Relaxed point defects in CdInPS (R3m)

Each is one defect in a periodic cell, named by the atoms that it adds and removes. Nearby atoms may have rearranged, and its site needn't be the most stable one. Unless it was free, the lattice is the bulk crystal's, which may come from another functional.

Ni in place of one In atom (Cd12In11NiP12S12, charge +1, atomic moments summing to 1.5 μB), loosely relaxed in r2SCAN+rVV10:
48
Lattice="-8.2957 2.3947 -6.7905 -2.0739 -8.3816 -6.7905 -10.3696 1.1974 6.7905" pbc="T T T"
P -10.317 -5.962 -11.076
In -10.404 -3.56 -10.271
S -8.261 0.033 -7.75
S -4.099 -7.176 -7.749
S -14.483 -3.611 -7.684
S -10.364 -3.569 -7.736
S -6.291 -3.637 -7.712
Cd -16.607 -4.79 -6.826
Cd -4.175 -4.782 -6.804
Cd -14.518 -1.199 -6.778
Cd -10.34 -1.175 -6.802
Cd -6.228 -1.232 -6.806
Cd -12.385 -4.807 -6.747
Cd -8.36 -4.83 -6.744
P -16.539 -4.832 -4.281
P -4.232 -4.794 -4.262
P -6.261 -1.281 -4.263
P -10.38 -1.196 -4.269
P -18.668 -1.14 -4.28
P -12.441 2.376 -4.269
P -12.136 -4.927 -4.188
P -8.562 -4.949 -4.168
P -14.547 -1.217 -4.24
In -14.413 -5.998 -3.483
In -12.446 -2.451 -3.482
In -16.641 -2.432 -3.47
In -6.206 1.14 -3.482
In -14.563 1.218 -3.483
In -10.339 1.209 -3.487
In -6.327 -6.032 -3.428
In -8.382 -2.471 -3.427
In -4.155 -2.407 -3.448
Ni -10.36 -5.986 -3.348
S -10.324 -5.965 -1.138
S -10.353 1.207 -0.953
S -12.457 -2.413 -0.946
S -8.294 -2.36 -0.893
S -4.135 -2.39 -0.931
S -14.539 1.189 -0.947
S -6.198 1.187 -0.947
Cd -12.441 -0.001 -0.057
Cd -12.375 -7.149 -0.039
Cd -10.377 -3.613 -0.033
Cd -4.112 0.011 -0.013
Cd -8.282 0.056 0.042
P -12.436 -0.001 2.485
P -8.259 0.33 2.602
In -10.323 -1.11 3.306

Ni in place of one In atom (Cd12In11NiP12S12, charge +3, atomic moments summing to 1.4 μB), loosely relaxed in r2SCAN+rVV10:
48
Lattice="-8.2957 2.3947 -6.7905 -2.0739 -8.3816 -6.7905 -10.3696 1.1974 6.7905" pbc="T T T"
P -10.311 -5.959 -11.085
In -10.421 -3.565 -10.255
S -4.11 -7.169 -7.752
S -8.262 0.024 -7.754
S -14.488 -3.613 -7.67
S -10.347 -3.572 -7.721
S -6.274 -3.625 -7.693
Cd -16.62 -4.784 -6.857
Cd -12.374 -4.795 -6.775
Cd -4.167 -4.787 -6.799
Cd -10.345 -1.166 -6.82
Cd -6.231 -1.218 -6.801
Cd -8.339 -4.815 -6.74
P -16.54 -4.807 -4.301
P -4.227 -4.795 -4.259
P -6.261 -1.276 -4.259
P -18.648 -1.153 -4.3
P -14.533 -1.214 -4.262
P -10.375 -1.188 -4.278
P -12.43 2.376 -4.277
P -12.117 -4.911 -4.171
P -8.566 -4.952 -4.147
In -14.432 -6.014 -3.474
In -12.456 -2.447 -3.455
In -6.217 1.126 -3.465
In -14.561 1.201 -3.456
In -10.353 1.198 -3.455
Ni -10.366 -5.993 -3.383
In -6.322 -6.042 -3.409
In -8.388 -2.464 -3.409
In -16.653 -2.438 -3.425
In -4.157 -2.407 -3.44
S -10.37 -5.987 -1.207
S -12.452 -2.416 -0.941
S -8.297 -2.364 -0.881
S -4.134 -2.387 -0.933
S -14.54 1.196 -0.943
S -10.343 1.211 -0.924
S -6.194 1.205 -0.932
Cd -12.402 -7.163 -0.063
Cd -10.377 -3.625 -0.064
Cd -12.446 -0.002 -0.063
Cd -6.207 -3.585 -0.014
Cd -4.11 0.006 -0.029
Cd -8.266 0.058 0.017
P -12.435 0 2.475
P -8.231 0.332 2.619
In -10.345 -1.119 3.313

Ni in place of one In atom (Cd12In11NiP12S12, charge -3), loosely relaxed in r2SCAN+rVV10:
48
Lattice="-8.2957 2.3947 -6.7905 -2.0739 -8.3816 -6.7905 -10.3696 1.1974 6.7905" pbc="T T T"
P -10.378 -5.997 -11.046
In -10.366 -3.59 -10.243
S -4.135 -7.197 -7.733
S -14.496 -3.614 -7.721
S -10.367 -3.609 -7.716
S -6.229 -3.598 -7.722
S -8.298 0.009 -7.736
Cd -16.661 -4.74 -6.81
Cd -14.566 -1.226 -6.762
Cd -10.361 -1.209 -6.771
Cd -12.457 -4.801 -6.621
Cd -8.297 -4.793 -6.619
P -16.564 -4.81 -4.254
P -4.167 -4.8 -4.253
P -18.666 -1.175 -4.259
P -6.234 -1.213 -4.251
P -14.495 -1.187 -4.227
P -10.367 -1.235 -4.239
P -12.469 2.41 -4.235
P -12.093 -5.019 -4.128
P -8.606 -4.97 -4.121
In -14.371 -5.915 -3.531
In -6.352 -5.912 -3.505
In -12.442 -2.58 -3.548
In -8.291 -2.548 -3.508
In -16.587 -2.396 -3.491
In -4.124 -2.387 -3.484
In -10.403 1.172 -3.463
In -14.672 1.285 -3.544
In -6.212 1.194 -3.449
Ni -10.352 -5.984 -3.327
S -10.356 -5.988 -1.082
S -12.423 -2.406 -0.953
S -14.511 1.215 -0.95
S -8.302 -2.37 -0.931
S -4.159 -2.403 -0.932
S -10.362 1.199 -0.932
S -6.23 1.202 -0.922
Cd -12.349 -7.137 -0.026
Cd -10.358 -3.687 -0.026
Cd -14.494 -3.598 -0.006
Cd -16.582 0.02 -0.004
Cd -12.446 -0.008 0.001
Cd -4.148 0.008 0.023
Cd -8.31 -0.01 0.17
P -12.421 0.008 2.544
P -8.317 0.408 2.663
In -10.231 -1.118 3.255

Ni in place of one In atom (Cd12In11NiP12S12, charge -2, atomic moments summing to 0.9 μB), relaxed in r2SCAN+rVV10:
48
Lattice="-8.2957 2.3947 -6.7905 -2.0739 -8.3816 -6.7905 -10.3696 1.1974 6.7905" pbc="T T T"
P -10.34 -5.978 -11.061
In -10.371 -3.566 -10.27
S -4.113 -7.192 -7.745
S -14.496 -3.614 -7.738
S -10.363 -3.586 -7.741
S -6.249 -3.615 -7.73
S -8.279 0.024 -7.745
Cd -16.628 -4.772 -6.803
Cd -14.55 -1.222 -6.787
Cd -10.35 -1.191 -6.791
Cd -12.436 -4.79 -6.682
Cd -8.327 -4.813 -6.681
P -16.53 -4.82 -4.254
P -4.19 -4.799 -4.264
P -10.373 -1.206 -4.254
P -6.253 -1.238 -4.264
P -18.661 -1.138 -4.256
P -12.453 2.388 -4.256
P -8.566 -4.953 -4.172
P -12.135 -4.932 -4.182
P -14.513 -1.202 -4.249
In -6.348 -5.959 -3.505
In -14.355 -5.931 -3.524
In -12.45 -2.516 -3.54
In -8.332 -2.529 -3.504
In -16.603 -2.405 -3.496
In -4.128 -2.387 -3.501
In -14.623 1.243 -3.54
In -10.36 1.2 -3.479
In -6.192 1.174 -3.479
Ni -10.379 -5.998 -3.319
S -10.316 -5.963 -1.028
S -12.434 -2.396 -0.963
S -4.149 -2.403 -0.956
S -14.508 1.197 -0.964
S -6.208 1.192 -0.951
S -8.298 -2.375 -0.948
S -10.345 1.205 -0.945
Cd -12.345 -7.134 -0.029
Cd -14.51 -3.593 -0.018
Cd -10.368 -3.644 -0.014
Cd -16.582 -0.003 -0.018
Cd -12.434 -0.001 -0.02
Cd -4.128 0.003 -0.002
Cd -8.288 -0.002 0.107
P -12.408 0.012 2.526
P -8.26 0.331 2.607
In -10.232 -1.095 3.265

Ni in place of one In atom (Cd12In11NiP12S12, atomic moments summing to 2.2 μB), loosely relaxed in r2SCAN+rVV10:
48
Lattice="-8.2957 2.3947 -6.7905 -2.0739 -8.3816 -6.7905 -10.3696 1.1974 6.7905" pbc="T T T"
P -10.332 -5.969 -11.078
In -10.378 -3.569 -10.266
S -4.126 -7.186 -7.751
S -8.284 0.014 -7.754
S -14.48 -3.613 -7.686
S -10.357 -3.585 -7.729
S -6.271 -3.626 -7.714
Cd -16.621 -4.779 -6.836
Cd -4.166 -4.794 -6.799
Cd -14.528 -1.204 -6.774
Cd -10.357 -1.186 -6.795
Cd -6.234 -1.218 -6.801
Cd -12.392 -4.816 -6.729
Cd -8.335 -4.815 -6.705
P -16.547 -4.817 -4.288
P -4.199 -4.801 -4.258
P -18.659 -1.158 -4.287
P -10.377 -1.202 -4.262
P -6.251 -1.246 -4.259
P -12.447 2.387 -4.261
P -12.184 -4.948 -4.179
P -14.527 -1.209 -4.237
P -8.495 -4.908 -4.148
In -14.421 -5.993 -3.5
In -12.434 -2.475 -3.493
In -16.617 -2.418 -3.475
In -4.151 -2.404 -3.466
In -14.578 1.238 -3.495
In -10.353 1.204 -3.491
In -6.201 1.168 -3.478
Ni -10.331 -5.972 -3.374
In -6.293 -6.001 -3.443
In -8.342 -2.454 -3.444
S -10.353 -5.984 -1.14
S -14.538 1.193 -0.951
S -10.362 1.2 -0.955
S -12.452 -2.416 -0.949
S -8.295 -2.356 -0.896
S -4.148 -2.396 -0.938
S -6.209 1.2 -0.941
Cd -12.39 -7.159 -0.045
Cd -10.372 -3.633 -0.044
Cd -12.45 -0.007 -0.046
Cd -4.131 0.005 -0.004
Cd -8.292 0.053 0.062
P -12.451 -0.008 2.493
P -8.302 0.294 2.612
In -10.325 -1.122 3.287

Ni in place of one In atom (Cd12In11NiP12S12, charge +2, atomic moments summing to 0.8 μB), loosely relaxed in r2SCAN+rVV10:
48
Lattice="-8.2957 2.3947 -6.7905 -2.0739 -8.3816 -6.7905 -10.3696 1.1974 6.7905" pbc="T T T"
P -10.268 -5.918 -11.09
In -10.452 -3.517 -10.314
S -10.398 -3.574 -7.794
S -4.091 -7.177 -7.745
S -6.281 -3.652 -7.743
S -14.528 -3.565 -7.746
S -8.32 -0.125 -7.628
Cd -16.471 -4.909 -6.823
Cd -8.382 -4.768 -6.797
Cd -4.201 -4.8 -6.793
Cd -12.427 -4.703 -6.763
Cd -6.197 -1.289 -6.774
Cd -14.489 -1.193 -6.776
Cd -10.457 -1.242 -6.773
Cd -8.35 2.279 -6.81
P -8.625 -4.948 -4.269
P -16.498 -4.793 -4.308
P -4.262 -4.743 -4.278
P -6.273 -1.262 -4.251
P -14.611 -1.111 -4.257
P -10.392 -1.105 -4.256
P -12.424 2.442 -4.278
P -12.218 -4.665 -4.23
P -18.672 -1.107 -4.214
Ni -10.521 -5.843 -3.592
In -8.419 -2.502 -3.58
In -14.367 -5.925 -3.47
In -6.383 -5.946 -3.489
In -16.632 -2.41 -3.476
In -4.144 -2.361 -3.471
In -12.497 -2.264 -3.52
In -6.15 1.169 -3.547
In -10.315 1.308 -3.518
In -14.387 1.209 -3.321
S -10.337 -6.848 -1.57
S -12.503 -2.413 -0.981
S -8.287 -2.435 -0.995
S -4.157 -2.383 -0.952
S -6.12 1.231 -0.989
S -10.371 1.265 -0.943
S -14.424 1.051 -0.823
Cd -8.245 0.037 -0.69
Cd -4.09 -0.021 -0.014
Cd -10.408 -3.141 0.133
Cd -12.342 -0.075 0.054
P -12.387 0.045 2.568
P -8.17 0.387 3.421
In -10.367 -1.12 3.475
